Relaxed crystal structures

Lu12Ni2In3 (I4/mmm), relaxed in r2SCAN:
{"group": "I4/mmm", "cell": {"a": 9.426, "c": 9.647}, "sites": [["Lu", "8h", 0.3118, 0.3118, 0], ["Lu", "16n", 0, 0.2496, 0.2042], ["Ni", "4e", 0, 0, 0.36], ["In", "2a", 0, 0, 0], ["In", "4c", 0, 0.5, 0]]}

Ca12Ni2Zn3 (I4/mmm), relaxed in r2SCAN:
{"group": "I4/mmm", "cell": {"a": 10.06, "c": 10.183}, "sites": [["Ca", "8h", 0.3146, 0.3146, 0], ["Ca", "16n", 0, 0.2506, 0.1927], ["Ni", "4e", 0, 0, 0.3841], ["Zn", "2a", 0, 0, 0], ["Zn", "4c", 0, 0.5, 0]]}

Ca13Ni2Zn2 (Immm), relaxed in r2SCAN:
{"group": "Immm", "cell": {"a": 10.424, "b": 10.189, "c": 10.513}, "sites": [["Ca", "2a", 0, 0, 0], ["Ca", "8l", 0, 0.2267, 0.3049], ["Ca", "8m", 0.2881, 0, 0.199], ["Ca", "8n", 0.1891, 0.3205, 0], ["Ni", "4j", 0, 0.5, 0.1117], ["Zn", "2c", 0, 0, 0.5], ["Zn", "2b", 0.5, 0, 0]]}

Ba13Ni2Zn4 (Immm), relaxed in r2SCAN:
{"group": "Immm", "cell": {"a": 11.883, "b": 12.376, "c": 12.048}, "sites": [["Ba", "2a", 0, 0, 0], ["Ba", "8l", 0, 0.1885, 0.3184], ["Ba", "8m", 0.3224, 0, 0.2018], ["Ba", "8n", 0.1747, 0.3247, 0], ["Ni", "4j", 0, 0.5, 0.0942], ["Zn", "4f", 0.1066, 0, 0.5], ["Zn", "4h", 0.5, 0.1014, 0]]}

La13Ni2Zn4 (Immm), relaxed in r2SCAN:
{"group": "Immm", "cell": {"a": 10.286, "b": 10.269, "c": 11.079}, "sites": [["La", "2a", 0, 0, 0], ["La", "8l", 0, 0.1868, 0.2904], ["La", "8m", 0.32, 0, 0.2132], ["La", "8n", 0.1767, 0.2914, 0], ["Ni", "4j", 0, 0.5, 0.1111], ["Zn", "4f", 0.1199, 0, 0.5], ["Zn", "4h", 0.5, 0.1254, 0]]}

Sr6NiZn3 (C2/m), relaxed in r2SCAN:
{"group": "C2/m", "cell": {"a": 17.831, "b": 9.263, "c": 8.821, "beta": 104.77}, "sites": [["Sr", "8j", 0.9668, 0.2352, 0.1921], ["Sr", "8j", 0.2065, 0.2438, 0.1934], ["Sr", "4i", 0.1293, 0, 0.5073], ["Sr", "4i", 0.377, 0, 0.4916], ["Ni", "4i", 0.0676, 0, 0.0554], ["Zn", "4i", 0.1738, 0, 0.927], ["Zn", "4i", 0.3234, 0, 0.0783], ["Zn", "4i", 0.429, 0, 0.9246]]}

Ba6NiZn3 (C2/m), relaxed in r2SCAN:
{"group": "C2/m", "cell": {"a": 18.559, "b": 9.635, "c": 9.5, "beta": 105.1}, "sites": [["Ba", "8j", 0.9727, 0.2279, 0.1953], ["Ba", "8j", 0.1999, 0.2362, 0.1837], ["Ba", "4i", 0.1366, 0, 0.5397], ["Ba", "4i", 0.3751, 0, 0.4622], ["Ni", "4i", 0.0663, 0, 0.0279], ["Zn", "4i", 0.1757, 0, 0.9223], ["Zn", "4i", 0.3225, 0, 0.0697], ["Zn", "4i", 0.431, 0, 0.9468]]}
